Relaxed crystal structures

LaNiSbO (P4/nmm), relaxed in r2SCAN:
{"group": "P4/nmm", "origin": 2, "cell": {"a": 4.244, "c": 8.63}, "sites": [["La", "2c", 0.25, 0.25, 0.3672], ["Ni", "2a", 0.75, 0.25, 0], ["Sb", "2c", 0.25, 0.25, 0.8512], ["O", "2b", 0.75, 0.25, 0.5]]}

ScNiAsO (P4/nmm), relaxed in r2SCAN:
{"group": "P4/nmm", "origin": 2, "cell": {"a": 3.77, "c": 7.829}, "sites": [["Sc", "2c", 0.25, 0.25, 0.3777], ["Ni", "2a", 0.75, 0.25, 0], ["As", "2c", 0.25, 0.25, 0.8311], ["O", "2b", 0.75, 0.25, 0.5]]}

LaNiBiO (P4/nmm), relaxed in r2SCAN:
{"group": "P4/nmm", "origin": 2, "cell": {"a": 4.293, "c": 8.767}, "sites": [["La", "2c", 0.25, 0.25, 0.3719], ["Ni", "2a", 0.75, 0.25, 0], ["Bi", "2c", 0.25, 0.25, 0.8417], ["O", "2b", 0.75, 0.25, 0.5]]}

ScNiBiO (P4/nmm), relaxed in r2SCAN:
{"group": "P4/nmm", "origin": 2, "cell": {"a": 3.639, "c": 10.384}, "sites": [["Sc", "2c", 0.25, 0.25, 0.4051], ["Ni", "2a", 0.75, 0.25, 0], ["Bi", "2c", 0.25, 0.25, 0.8146], ["O", "2b", 0.75, 0.25, 0.5]]}

YNiBiO (P4/nmm), relaxed in r2SCAN:
{"group": "P4/nmm", "origin": 2, "cell": {"a": 3.865, "c": 10.145}, "sites": [["Y", "2c", 0.25, 0.25, 0.3911], ["Ni", "2a", 0.75, 0.25, 0], ["Bi", "2c", 0.25, 0.25, 0.8248], ["O", "2b", 0.75, 0.25, 0.5]]}

LaNiBiO (P4/nmm), relaxed in PBEsol:
{"group": "P4/nmm", "origin": 2, "cell": {"a": 4.27, "c": 8.52}, "sites": [["La", "2c", 0.25, 0.25, 0.3702], ["Ni", "2a", 0.75, 0.25, 0], ["Bi", "2c", 0.25, 0.25, 0.8378], ["O", "2b", 0.75, 0.25, 0.5]]}
